Relaxed point defects in Li2CdGeSe4 (Pmn21)

Each is one defect in a periodic cell, named by the atoms that it adds and removes. Nearby atoms may have rearranged, and its site needn't be the most stable one. Unless it was free, the lattice is the bulk crystal's, which may come from another functional.

Li in place of one Se atom (Cd6Ge6Li13Se23, charge -2, atomic moments summing to 0.5 μB), relaxed in r2SCAN+rVV10:
48
Lattice="0 7.1323 -6.7128 8.1196 0 -6.7128 -8.1196 -7.1323 -6.7128" pbc="T T T"
Se 0.181 -1.184 -17.562
Ge 0.383 1.007 -16.502
Se 0.051 -5.795 -14.498
Se 6.034 4.751 -14.346
Se -1.994 -2.376 -14.238
Se 1.959 -2.314 -14.223
Se -3.757 1.031 -14.173
Se 3.802 1.129 -14.12
Cd -0.092 -0.424 -13.889
Ge -3.856 -1.23 -13.365
Li 1.616 2.118 -13.305
Li -1.919 -4.764 -13.248
Se 2.199 -4.875 -11.172
Se 0.18 -0.857 -11.111
Se 4.218 5.61 -11.149
Se -3.741 -1.48 -11
Se 4.018 -1.362 -11.024
Se 6.345 2.322 -11.026
Se -1.758 2.425 -10.81
Se 2.014 2.489 -10.83
Se -1.649 -4.884 -10.683
Cd -3.879 -6.262 -10.208
Li 1.917 -2.565 -10.136
Li -5.919 -2.406 -10.074
Cd -3.91 0.984 -10.058
Ge 0.161 1.222 -10.089
Li 6.26 4.719 -10.098
Cd 4.192 1.109 -9.958
Li 2.222 4.872 -9.98
Li -1.475 -2.424 -9.94
Se 0.731 -3.305 -8.067
Li -1.437 -4.757 -8.039
Se 0.097 1.249 -7.718
Se -2.391 -2.241 -7.471
Se 2.324 4.838 -7.482
Se 4.241 1.044 -7.355
Li -5.968 -4.868 -6.979
Ge 3.843 -1.401 -6.927
Li -2.055 2.339 -6.902
Li 2.202 2.345 -6.774
Cd 0.096 -1.21 -6.748
Ge -4.308 -1.122 -6.694
Cd 0.005 6.023 -6.729
Li -3.446 -3.998 -5.837
Se 2.047 2.306 -4.187
Se 0.169 -1.062 -4.109
Li -1.903 -2.268 -3.374
Ge 0.105 1.193 -3.424

Li in place of one Ge atom (Cd6Ge5Li13Se24, charge -3), loosely relaxed in r2SCAN+rVV10:
48
Lattice="0 7.1323 -6.7128 8.1196 0 -6.7128 -8.1196 -7.1323 -6.7128" pbc="T T T"
Se 0.047 -1.118 -17.411
Li -0.014 1.278 -16.832
Se -0.027 -5.828 -14.442
Se -0.027 1.645 -14.373
Se -2.123 -2.298 -14.299
Se 2.122 -2.269 -14.347
Se 5.974 4.74 -14.284
Se -4.091 0.999 -14.195
Se 4.038 1.027 -14.175
Cd -0.005 -0.734 -13.545
Li -2.095 -4.709 -13.446
Ge -4.031 -1.218 -13.433
Li -2.074 2.26 -13.305
Li 2.006 2.281 -13.318
Se -1.973 -4.652 -11.055
Se 1.885 -4.58 -11.065
Se 4.085 -1.361 -11.113
Se -4.03 -1.305 -11.077
Se 4.083 5.672 -11.077
Se 6.234 2.337 -10.923
Se 0.036 -1.015 -10.804
Se -1.918 2.369 -10.793
Se 1.888 2.421 -10.802
Li -6.114 -2.421 -10.224
Cd -4.328 1.176 -10.184
Cd -3.817 -6.078 -10.149
Li -2.011 -2.422 -10.135
Li 2.056 -2.387 -10.117
Cd 4.066 1.041 -10.101
Ge -0.012 1.197 -10.055
Li 6.222 4.761 -10.14
Li 2.006 4.828 -10.036
Se 0.013 1.308 -7.676
Se -2.222 -2.462 -7.553
Se 2.21 -2.459 -7.552
Se 2.203 4.721 -7.541
Se 4.047 0.963 -7.446
Li -6.058 -4.695 -6.755
Ge -4.087 -1.217 -6.777
Cd -0.018 -1.188 -6.782
Li -2.073 2.328 -6.753
Ge 4.073 -1.278 -6.716
Li 2.072 2.326 -6.691
Cd 0.031 6.032 -6.497
Se 1.928 2.237 -4.184
Se -0.013 -1.077 -4.104
Li -2.011 -2.361 -3.371
Ge 0.011 1.171 -3.357

Li in place of one Ge atom (Cd6Ge5Li13Se24, charge -2, atomic moments summing to 0.6 μB), relaxed in r2SCAN+rVV10:
48
Lattice="0 7.1323 -6.7128 8.1196 0 -6.7128 -8.1196 -7.1323 -6.7128" pbc="T T T"
Se 0.18 -0.982 -17.504
Li -0.288 1.279 -16.763
Se -0.041 -5.854 -14.453
Se 0.019 1.665 -14.391
Se -2.072 -2.266 -14.329
Se 2.107 -2.342 -14.297
Se 5.975 4.7 -14.271
Se -4.051 1.02 -14.197
Se 4.014 0.988 -14.151
Li -2.091 -4.705 -13.503
Ge -3.995 -1.207 -13.456
Cd 0.029 -0.725 -13.549
Li -2.041 2.294 -13.318
Li 2.021 2.294 -13.272
Se 1.867 -4.678 -11.051
Se -2.045 -4.562 -11.101
Se 4.011 -1.449 -11.098
Se -4.024 -1.307 -11.097
Se 4.134 5.703 -11.066
Se 6.213 2.348 -10.9
Se 0.005 -0.993 -10.819
Se -1.909 2.393 -10.807
Se 1.889 2.41 -10.782
Cd -3.87 -6.041 -10.165
Li -6.09 -2.421 -10.177
Cd -4.23 1.142 -10.152
Li 6.308 4.835 -10.165
Li -2.013 -2.364 -10.102
Cd 4.056 0.987 -10.111
Li 2.04 4.84 -10.061
Li 1.932 -2.417 -10.036
Ge -0.015 1.207 -10.035
Se 0.002 1.324 -7.665
Se 2.26 4.71 -7.571
Se -2.209 -2.456 -7.544
Se 2.218 -2.461 -7.508
Se 4.058 0.954 -7.459
Li -6.086 -4.8 -6.8
Ge -4.096 -1.26 -6.764
Cd -0.009 -1.164 -6.766
Ge 4.098 -1.271 -6.706
Li -2.094 2.295 -6.721
Li 2.087 2.318 -6.706
Cd 0.055 5.975 -6.608
Se 1.895 2.275 -4.196
Se -0.013 -1.076 -4.096
Li -2.022 -2.338 -3.354
Ge -0.003 1.172 -3.369

Cd in place of one Se atom (Cd7Ge6Li12Se23, charge +2), relaxed in r2SCAN+rVV10:
48
Lattice="0 7.1323 -6.7128 8.1196 0 -6.7128 -8.1196 -7.1323 -6.7128" pbc="T T T"
Se 0.253 -0.633 -17.511
Ge 0.147 1.685 -16.903
Se -0.131 -5.845 -14.474
Se -0.005 1.563 -14.497
Se -2.197 -2.435 -14.411
Se 6.043 4.619 -14.218
Se 1.98 -2.46 -14.104
Se 4.07 0.842 -14.149
Se -4.076 0.896 -14.107
Cd -0.171 -0.901 -13.68
Li -2.166 -4.799 -13.512
Ge -4.097 -1.365 -13.518
Li -2.106 2.209 -13.42
Li 2.083 2.214 -13.431
Se -4.137 -1.613 -11.153
Se 4.064 5.565 -11.109
Se -1.984 -4.754 -11.007
Se 3.904 -1.599 -11.019
Se 6.31 2.402 -10.979
Se -0.135 -1.049 -10.918
Se 1.974 2.246 -10.91
Se -1.876 2.379 -10.911
Cd 1.69 -3.182 -10.474
Cd 4.284 0.979 -10.209
Ge 0.014 1.205 -10.157
Li 6.337 4.996 -10.226
Cd -3.925 -6.273 -10.08
Li -2.084 -2.476 -10.099
Li 1.967 4.683 -10.087
Li -6.214 -2.324 -9.97
Cd -3.487 0.546 -9.98
Li 2.022 -0.297 -8.81
Li -6.035 -4.882 -7.986
Se 0.079 1.162 -7.777
Se -2.317 -2.573 -7.569
Se 2.168 -2.532 -7.63
Se 2.128 4.606 -7.574
Se 3.996 0.826 -7.525
Li -2.006 2.189 -6.758
Ge -4.17 -1.399 -6.704
Ge 4.13 -1.402 -6.736
Cd -0.155 -1.298 -6.728
Cd 0.08 6.049 -6.666
Li 2.075 2.273 -6.583
Se -0.049 -1.116 -4.113
Se 1.933 2.293 -4.038
Ge -0.024 1.123 -3.388
Li -2.034 -2.368 -3.271

Cd in place of one Se atom (Cd7Ge6Li12Se23, charge +4), loosely relaxed in r2SCAN+rVV10:
48
Lattice="0 7.1323 -6.7128 8.1196 0 -6.7128 -8.1196 -7.1323 -6.7128" pbc="T T T"
Se 0.012 -1.138 -17.666
Se 1.976 2.15 -17.674
Ge -0.062 1.095 -17.491
Se -0.079 -5.848 -14.36
Se -2.255 -2.583 -14.314
Se 5.838 4.53 -14.32
Se 2.117 -2.524 -14.221
Se -3.946 0.855 -14.175
Se 3.876 0.943 -14.171
Li -2.173 -4.909 -13.378
Ge -4.087 -1.36 -13.438
Li -2.145 2.358 -13.45
Li 2.021 2.354 -13.339
Cd -0.12 -1.714 -13.234
Se -4.066 -1.601 -11.095
Se 4.14 -1.312 -11.055
Se 4.047 5.551 -11.099
Se -1.975 2.357 -10.972
Se 1.868 2.333 -10.865
Se 6.317 2.455 -10.929
Se -1.958 -4.795 -10.783
Se -0.118 -0.992 -10.713
Cd -4.213 -6.323 -10.094
Cd 2.007 -2.496 -10.113
Cd -3.888 0.751 -10.061
Cd 4.227 1.199 -10.097
Ge -0.089 1.327 -10.094
Li 1.952 4.75 -10.085
Li 6.14 4.808 -10.066
Li -6.128 -2.385 -10.022
Li -2.026 -2.37 -9.995
Li 1.896 0.006 -8.494
Se -0.053 1.422 -7.722
Se 2.192 4.616 -7.603
Se -2.265 -2.395 -7.532
Se 1.979 -2.356 -7.45
Se 3.972 0.884 -7.426
Cd -0.054 5.858 -7.013
Li -5.994 -4.99 -6.894
Ge 4.08 -1.364 -6.705
Ge -4.176 -1.279 -6.715
Li -2.21 2.191 -6.67
Cd -0.3 -0.959 -6.562
Li 2.027 2.355 -6.554
Se 1.889 2.354 -4.075
Se -0.029 -1.019 -3.987
Li -1.981 -2.412 -3.357
Ge -0.014 1.222 -3.297

Cd in place of one Se atom (Cd7Ge6Li12Se23, charge -2), relaxed in r2SCAN+rVV10:
48
Lattice="0 7.1323 -6.7128 8.1196 0 -6.7128 -8.1196 -7.1323 -6.7128" pbc="T T T"
Se 0.046 -0.939 -17.502
Ge 0.055 1.396 -16.631
Se 0.032 -5.763 -14.533
Se 2.185 -2.255 -14.36
Se 6.081 4.769 -14.283
Se -2.059 -2.348 -14.246
Se -3.849 1.041 -14.196
Se 3.637 1.382 -14.167
Cd -1.008 1.521 -13.8
Li -2.078 -4.78 -13.606
Ge -3.929 -1.221 -13.399
Cd 0.202 -0.801 -13.341
Li 1.608 2.448 -13.342
Se 4.227 -1.416 -11.386
Se -1.892 -4.763 -11.152
Se 1.914 -4.631 -11.218
Se 4.121 5.685 -11.113
Se -3.972 -1.286 -11.03
Se 6.256 2.364 -10.97
Se 1.883 2.341 -10.803
Se -1.876 2.362 -10.792
Se 0.071 -1.098 -10.611
Cd -3.918 -6.081 -10.205
Li 2.229 -2.346 -10.235
Cd 4.118 0.905 -10.213
Li -6.127 -2.31 -10.144
Cd -4.222 1.22 -10.064
Li 2.067 4.77 -10.052
Li 6.246 4.799 -10.078
Li -1.958 -2.527 -10.033
Ge 0.002 1.142 -9.982
Se 2.289 -2.386 -7.655
Se -1.493 -3.094 -7.622
Se -0.098 1.335 -7.622
Se 4.051 0.956 -7.534
Se 2.258 4.815 -7.532
Ge -3.823 -0.991 -7.252
Li -6.015 -4.694 -7.016
Ge 4.15 -1.277 -6.767
Cd 0.074 -1.176 -6.811
Li 2.058 2.341 -6.771
Li -2.267 2.355 -6.822
Cd 0.08 6.128 -6.646
Li -3.295 -3.634 -5.979
Se 1.949 2.35 -4.237
Se 0.083 -1.051 -4.13
Ge 0.042 1.197 -3.452
Li -1.962 -2.292 -3.377

Cd in place of one Se atom (Cd7Ge6Li12Se23, charge -4), loosely relaxed in r2SCAN+rVV10:
48
Lattice="0 7.1323 -6.7128 8.1196 0 -6.7128 -8.1196 -7.1323 -6.7128" pbc="T T T"
Se -0.185 -1.156 -17.183
Ge -0.205 1.193 -16.531
Se 4.011 1.122 -14.473
Se -3.835 0.812 -14.314
Se 6.095 4.974 -14.318
Se -2.284 -2.629 -14.142
Se -0.095 1.147 -14.104
Se 0.234 -5.44 -13.577
Ge -4.091 -1.305 -13.368
Li 2.044 2.304 -13.428
Li -2.066 2.476 -13.352
Cd 0 -1.35 -13.29
Li -2.105 -4.901 -13.029
Cd 1.375 -4.539 -11.334
Se 4.275 -1.068 -11.248
Se 6.07 2.515 -11.187
Se 3.971 5.648 -11.142
Se -4.018 -1.128 -11.035
Se 1.772 2.469 -10.962
Se -1.951 2.706 -10.898
Se 0.357 -2.101 -10.845
Se -2.334 -4.913 -10.58
Cd -4.329 1.643 -10.601
Li -2.015 -2.469 -10.258
Ge -0.193 1.031 -10.299
Cd -4.547 -6.206 -10.213
Li 2.654 -2.479 -10.173
Li -6.082 -2.269 -10.16
Cd 3.964 1.359 -10.186
Li 1.867 4.749 -10.047
Li 5.945 4.653 -9.98
Se 0.005 1.477 -7.826
Se 2.287 -2.413 -7.715
Se -5.788 -2.306 -7.663
Se -2.101 -2.287 -7.708
Se 4.044 1.041 -7.437
Se 2.046 4.803 -7.439
Li -5.628 -4.727 -7.209
Li -2.104 2.43 -6.971
Ge -3.944 -1.041 -6.899
Cd 0.089 -0.944 -6.93
Ge 4.091 -1.225 -6.78
Li 1.959 2.332 -6.599
Cd 0.004 6.284 -6.364
Se 0.131 -0.981 -4.339
Se 1.596 2.463 -4.091
Li -1.842 -2.107 -3.489
Ge -0.372 1.173 -3.166

Cd in place of one Se atom (Cd7Ge6Li12Se23, charge +3, atomic moments summing to 0.7 μB), loosely relaxed in r2SCAN+rVV10:
48
Lattice="0 7.1323 -6.7128 8.1196 0 -6.7128 -8.1196 -7.1323 -6.7128" pbc="T T T"
Se -0.024 -1.119 -17.551
Se 1.993 2.189 -17.594
Se -2.253 -2.567 -14.324
Se 5.83 4.519 -14.318
Se -0.089 -5.918 -14.175
Se -3.997 0.859 -14.177
Se 3.936 0.95 -14.166
Li -2.139 2.321 -13.515
Ge -4.087 -1.351 -13.436
Li 2.024 2.329 -13.412
Li -2.221 -4.843 -13.267
Cd -0.094 -1.714 -13.271
Ge -0.105 -5.994 -11.378
Se -4.073 -1.555 -11.094
Se 4.141 -1.307 -11.058
Se 4.012 5.562 -11.09
Se -1.96 2.353 -11.01
Se 1.88 2.311 -10.909
Se 6.328 2.451 -10.893
Se -1.994 -4.769 -10.704
Se -0.125 -1.004 -10.731
Cd -4.138 -6.278 -10.114
Cd 2.002 -2.498 -10.12
Li -6.152 -2.375 -10.094
Cd -3.95 0.821 -10.09
Cd 4.233 1.196 -10.112
Ge -0.084 1.315 -10.125
Li 1.923 4.722 -10.095
Li 6.112 4.818 -10.086
Li -2.048 -2.386 -10.005
Li 1.916 -0.002 -8.503
Se -0.03 1.422 -7.745
Se -5.975 -2.512 -7.551
Se 2.207 4.591 -7.611
Se -2.245 -2.397 -7.53
Se 1.978 -2.343 -7.446
Se 3.99 0.881 -7.435
Cd -0.036 5.72 -6.8
Li -5.98 -4.938 -6.749
Ge 4.08 -1.366 -6.693
Ge -4.156 -1.275 -6.723
Li -2.171 2.199 -6.64
Cd -0.29 -0.95 -6.544
Li 2.053 2.341 -6.526
Se -0.052 -1.039 -3.974
Se 1.887 2.326 -4.041
Li -1.991 -2.434 -3.357
Ge -0.012 1.199 -3.215

Cd in place of one Se atom (Cd7Ge6Li12Se23, charge -1, atomic moments summing to 0.6 μB), relaxed in r2SCAN+rVV10:
48
Lattice="0 7.1323 -6.7128 8.1196 0 -6.7128 -8.1196 -7.1323 -6.7128" pbc="T T T"
Se 0.065 -1.028 -17.533
Ge 0.029 1.227 -16.633
Se 0.035 -5.761 -14.519
Se 2.192 -2.273 -14.335
Se 6.071 4.762 -14.316
Se -2.054 -2.309 -14.233
Se -3.866 1.056 -14.166
Se 3.657 1.401 -14.144
Cd -1.077 1.583 -13.918
Li -2.04 -4.782 -13.544
Ge -3.944 -1.206 -13.358
Cd 0.157 -0.896 -13.413
Li 1.646 2.564 -13.384
Se 4.191 -1.425 -11.357
Se -1.859 -4.806 -11.055
Se 1.859 -4.703 -11.079
Se 4.136 5.688 -11.135
Se -3.953 -1.298 -10.997
Se 6.264 2.355 -10.975
Se -1.849 2.329 -10.912
Se 1.897 2.354 -10.847
Se 0.072 -1.053 -10.725
Cd -3.964 -6.1 -10.197
Li 2.179 -2.339 -10.237
Cd 4.128 0.915 -10.202
Li -6.083 -2.354 -10.122
Li 2.09 4.779 -10.058
Li 6.228 4.766 -10.087
Li -1.906 -2.511 -10.03
Cd -4.159 1.209 -10.027
Ge 0.026 1.17 -10.015
Se 2.278 -2.317 -7.69
Se -0.101 1.352 -7.664
Se -1.532 -3.012 -7.592
Se 4.08 0.991 -7.525
Se 2.283 4.811 -7.53
Ge -3.819 -0.974 -7.192
Li -6.066 -4.706 -6.918
Ge 4.161 -1.25 -6.789
Cd 0.097 -1.13 -6.766
Li 2.054 2.333 -6.784
Li -2.251 2.372 -6.813
Cd 0.074 6.107 -6.701
Li -3.37 -3.608 -5.985
Se 1.945 2.349 -4.246
Se 0.09 -1.051 -4.107
Li -1.962 -2.318 -3.416
Ge 0.044 1.199 -3.441

Cd in place of one Ge atom (Cd7Ge5Li12Se24, charge -2), loosely relaxed in r2SCAN+rVV10:
48
Lattice="0 7.1323 -6.7128 8.1196 0 -6.7128 -8.1196 -7.1323 -6.7128" pbc="T T T"
Se 0.027 -1.26 -17.531
Cd -0.02 1.256 -16.825
Se -0.026 -5.821 -14.436
Se -2.122 -2.324 -14.29
Se 2.138 -2.299 -14.332
Se 5.935 4.716 -14.305
Se -4.079 0.996 -14.208
Se 4.055 1.016 -14.174
Se -0.015 1.565 -14.216
Li -2.106 -4.744 -13.475
Cd 0.002 -0.863 -13.453
Ge -4.031 -1.22 -13.45
Li -2.114 2.299 -13.324
Li 2.069 2.31 -13.327
Se -2.115 -4.596 -11.061
Se 2.037 -4.547 -11.077
Se 4.094 -1.361 -11.111
Se -4.038 -1.3 -11.094
Se 4.07 5.685 -11.087
Se 6.211 2.347 -10.916
Se -1.866 2.395 -10.823
Se 1.907 2.409 -10.816
Se 0.04 -1.025 -10.749
Cd -3.97 -6.086 -10.158
Li -6.074 -2.399 -10.174
Cd -4.174 1.165 -10.16
Li -2.028 -2.36 -10.1
Li 2.074 -2.347 -10.074
Cd 4.066 1.036 -10.099
Ge 0.014 1.209 -10.05
Li 2.001 4.818 -10.067
Li 6.158 4.75 -10.109
Se 0.014 1.352 -7.681
Se 2.225 4.711 -7.575
Se -2.204 -2.439 -7.548
Se 2.182 -2.437 -7.536
Se 4.035 0.965 -7.451
Li -6.048 -4.732 -6.786
Ge -4.078 -1.223 -6.764
Cd -0.021 -1.123 -6.766
Ge 4.062 -1.27 -6.725
Li -2.073 2.328 -6.736
Li 2.074 2.336 -6.7
Cd 0.021 5.993 -6.644
Se 1.877 2.298 -4.196
Se -0.008 -1.046 -4.093
Li -1.997 -2.343 -3.379
Ge -0.014 1.195 -3.358

Cd in place of one Ge atom (Cd7Ge5Li12Se24, charge -1, atomic moments summing to 0.7 μB), loosely relaxed in r2SCAN+rVV10:
48
Lattice="0 7.1323 -6.7128 8.1196 0 -6.7128 -8.1196 -7.1323 -6.7128" pbc="T T T"
Se 0.125 -1.179 -17.589
Cd -0.167 1.281 -16.808
Se -0.032 -5.835 -14.44
Se -2.082 -2.288 -14.296
Se 2.128 -2.342 -14.299
Se 5.94 4.679 -14.299
Se -4.049 1.015 -14.216
Se 4.032 0.996 -14.154
Se 0.004 1.595 -14.238
Li -2.107 -4.739 -13.524
Ge -4.012 -1.206 -13.459
Cd 0.038 -0.845 -13.458
Li -2.109 2.344 -13.331
Li 2.086 2.322 -13.282
Se 2.014 -4.591 -11.06
Se -2.163 -4.547 -11.098
Se 4.045 -1.438 -11.106
Se -4.048 -1.279 -11.102
Se 4.112 5.693 -11.081
Se 6.198 2.345 -10.897
Se 0.008 -1.007 -10.769
Se -1.86 2.415 -10.836
Se 1.907 2.398 -10.799
Cd -4.01 -6.082 -10.173
Li -6.05 -2.421 -10.134
Li -2.048 -2.326 -10.091
Cd 4.055 0.988 -10.096
Cd -4.113 1.161 -10.132
Li 2.026 4.821 -10.071
Li 6.21 4.774 -10.111
Li 1.984 -2.341 -10.023
Ge 0.009 1.214 -10.035
Se 0.003 1.361 -7.674
Se 2.266 4.701 -7.586
Se -2.192 -2.424 -7.549
Se 2.186 -2.445 -7.515
Se 4.04 0.946 -7.452
Li -6.063 -4.789 -6.813
Ge -4.08 -1.249 -6.762
Cd -0.007 -1.11 -6.754
Ge 4.081 -1.282 -6.72
Li -2.085 2.299 -6.709
Li 2.082 2.323 -6.711
Cd 0.029 5.952 -6.732
Se 1.857 2.317 -4.206
Se -0.001 -1.051 -4.088
Li -1.999 -2.328 -3.368
Ge -0.02 1.188 -3.363

Ge in place of one Se atom (Cd6Ge7Li12Se23, charge -2), loosely relaxed in r2SCAN+rVV10:
48
Lattice="0 7.1323 -6.7128 8.1196 0 -6.7128 -8.1196 -7.1323 -6.7128" pbc="T T T"
Se -0.167 -1.136 -17.258
Ge -0.121 1.191 -16.714
Se -3.745 0.767 -14.296
Se 0.079 1.347 -14.341
Se 6.143 4.931 -14.306
Se -2.16 -2.624 -14.163
Cd -0.019 -1.14 -13.487
Li 2.173 2.358 -13.485
Se 0.53 -5.426 -13.368
Ge -4.031 -1.376 -13.404
Li -1.963 2.348 -13.397
Li -1.915 -4.93 -13.133
Ge 1.432 -4.529 -11.183
Se 4.142 -1.267 -11.173
Se 3.975 5.634 -11.187
Se -4.096 -1.386 -11.06
Se 6.149 2.396 -11.063
Se 1.818 2.393 -10.972
Se -2.024 2.365 -10.902
Se -0.038 -1.027 -10.817
Se -2.181 -4.861 -10.674
Cd -4.508 1.224 -10.48
Li 2.058 -2.157 -10.286
Cd -4.39 -6.195 -10.202
Li -6.163 -2.421 -10.109
Li -2.025 -2.41 -10.128
Ge -0.087 1.236 -10.146
Cd 4.051 1.181 -10.137
Li 1.877 4.762 -10.118
Li 5.953 4.634 -10.012
Se 2.302 -2.404 -7.777
Se 0.034 1.363 -7.787
Se -4.011 1.073 -7.701
Se -2.139 -2.392 -7.608
Se -5.839 -2.312 -7.583
Se 2.126 4.751 -7.541
Se 4.138 1.043 -7.435
Li -5.317 -4.638 -6.852
Li -2.047 2.431 -6.857
Ge 4.129 -1.233 -6.819
Ge -3.969 -1.093 -6.826
Cd 0.093 -1.106 -6.834
Li 2.058 2.326 -6.649
Cd 0.126 6.242 -6.455
Se -0.009 -1.063 -4.246
Se 1.658 2.34 -4.149
Li -1.935 -2.351 -3.469
Ge -0.237 1.119 -3.07

Ge in place of one Se atom (Cd6Ge7Li12Se23, charge -1, atomic moments summing to 0.5 μB), relaxed in r2SCAN+rVV10:
48
Lattice="0 7.1323 -6.7128 8.1196 0 -6.7128 -8.1196 -7.1323 -6.7128" pbc="T T T"
Se -0.233 -1.087 -17.256
Ge -0.139 1.234 -16.705
Se 2.198 -2.235 -14.252
Se 4.11 1.108 -14.309
Se 0.013 1.457 -14.342
Se 6.126 4.908 -14.304
Se -2.183 -2.562 -14.157
Se -3.859 0.846 -14.225
Cd -0.086 -1.018 -13.498
Li 2.129 2.381 -13.459
Ge -4.072 -1.336 -13.42
Li -2.065 2.383 -13.381
Se 0.585 -5.439 -13.347
Li -1.894 -4.91 -13.189
Ge 1.683 -4.876 -11.25
Se 3.963 5.565 -11.19
Se -4.146 -1.395 -11.06
Se 4.117 -1.287 -11.142
Se 6.216 2.372 -11.014
Se -1.895 2.429 -10.885
Se 1.869 2.371 -10.939
Se -0.078 -1.011 -10.817
Se -2.12 -4.771 -10.728
Li 2.027 -2.207 -10.307
Cd -4.155 1.14 -10.308
Cd -4.184 -6.296 -10.202
Li -6.238 -2.326 -10.084
Li -2.073 -2.343 -10.087
Ge -0.01 1.234 -10.089
Cd 4.1 1.157 -10.098
Li 1.865 4.741 -10.061
Li 5.947 4.616 -9.991
Li -5.751 -4.702 -8.122
Se 2.282 -2.413 -7.779
Se 0.063 1.351 -7.738
Se -2.182 -2.383 -7.59
Se 2.095 4.731 -7.496
Se 4.134 1.034 -7.395
Ge 4.116 -1.25 -6.819
Ge -4.001 -1.103 -6.789
Cd 0.076 -1.135 -6.831
Li -2.005 2.434 -6.81
Li 2.081 2.323 -6.521
Cd 0.078 6.222 -6.459
Se 0.017 -1.062 -4.239
Se 1.779 2.313 -3.949
Li -1.931 -2.284 -3.432
Ge -0.223 1.06 -3.018

Ge in place of one Li atom (Cd6Ge7Li11Se24, charge +3), loosely relaxed in r2SCAN+rVV10:
48
Lattice="0 7.1323 -6.7128 8.1196 0 -6.7128 -8.1196 -7.1323 -6.7128" pbc="T T T"
Se 0.052 -0.972 -17.494
Ge 0.027 1.271 -16.93
Se -0.041 -5.711 -14.421
Se -0.015 1.435 -14.379
Se -2.199 -2.484 -14.26
Se 2.101 -2.376 -14.287
Se 6.023 4.7 -14.275
Se -3.959 0.993 -14.16
Se 3.941 1.095 -14.182
Ge -4.048 -1.249 -13.473
Li -2.186 -4.9 -13.417
Cd -0.097 -1.175 -13.44
Ge 1.994 2.294 -13.427
Li -2.147 2.591 -13.439
Se 4.042 -1.46 -11.056
Se -4.063 -1.391 -11.113
Se 1.946 2.29 -11.012
Se 4.139 5.661 -11.027
Se -1.909 -4.729 -10.857
Se 1.875 -4.64 -10.945
Se 6.292 2.404 -10.931
Se -1.899 2.456 -10.938
Se 0.001 -1.051 -10.801
Cd -4.1 1.078 -10.351
Ge -0.109 1.168 -10.164
Cd -4.078 -6.13 -10.099
Li -6.091 -2.331 -10.094
Li -2.022 -2.318 -10.144
Cd 4.326 0.939 -10.063
Li 2.022 4.819 -10.113
Li 1.976 -2.336 -10.012
Li 6.225 4.779 -10.031
Se 0.057 1.436 -7.841
Se -2.252 -2.142 -7.636
Se 2.188 4.738 -7.602
Se 3.896 0.827 -7.457
Se 2.134 -2.547 -7.44
Li -6.025 -4.834 -6.803
Cd 0.075 6.11 -6.758
Ge -4.201 -1.259 -6.668
Cd -0.133 -0.902 -6.657
Li -2.006 2.361 -6.713
Li 2.065 2.397 -6.658
Ge 4.207 -1.334 -6.628
Se 1.922 2.406 -4.166
Se 0.04 -0.989 -4.065
Li -1.938 -2.293 -3.353
Ge 0.051 1.253 -3.341

Ge in place of one Cd atom (Cd5Ge7Li12Se24, charge +2), loosely relaxed in r2SCAN+rVV10:
48
Lattice="0 7.1323 -6.7128 8.1196 0 -6.7128 -8.1196 -7.1323 -6.7128" pbc="T T T"
Se -0.002 -0.993 -17.534
Ge -0.012 1.243 -16.805
Se -0.033 -5.814 -14.551
Se 0.009 1.331 -14.445
Se -2.191 -2.44 -14.306
Se 5.79 4.761 -14.33
Se 4.043 1.044 -14.165
Se -4.053 1.013 -14.114
Cd 0.043 -1.153 -13.598
Ge -4.053 -1.242 -13.457
Li -2.044 -4.803 -13.419
Li -2.01 2.289 -13.363
Li 1.997 2.321 -13.372
Se -4.036 -1.449 -11.103
Se 4.027 5.752 -11.057
Se 4.11 -1.394 -11.04
Se 6.206 2.448 -10.983
Se -1.902 -4.724 -10.894
Se 1.874 -4.72 -10.907
Se 0.038 -1.104 -10.894
Se -1.874 2.332 -10.806
Se 1.876 2.34 -10.829
Ge 0.01 1.091 -10.16
Li 2.005 -2.351 -10.072
Li -6.119 -2.286 -10.095
Li -1.949 -2.344 -10.09
Cd -4.128 0.985 -10.147
Cd 4.119 1.053 -10.075
Li 1.972 4.768 -10.113
Li 6.134 4.832 -10.09
Cd -4.048 -6.061 -10.05
Se -0.004 1.16 -7.669
Se -5.755 -2.442 -7.583
Se 2.144 4.767 -7.609
Se -1.937 -2.255 -7.452
Se 1.939 -2.252 -7.453
Se 4.017 1.069 -7.421
Li -2.092 2.365 -6.763
Li -6.095 -4.85 -6.724
Ge -4.037 -1.141 -6.657
Ge 4.024 -1.125 -6.662
Ge -0.006 -1.004 -6.741
Li 2.04 2.405 -6.714
Cd -0.053 6.034 -6.75
Se 0.024 -0.942 -4.335
Se 1.916 2.45 -4.216
Ge -0.001 1.365 -3.468
Li -1.93 -2.354 -3.419
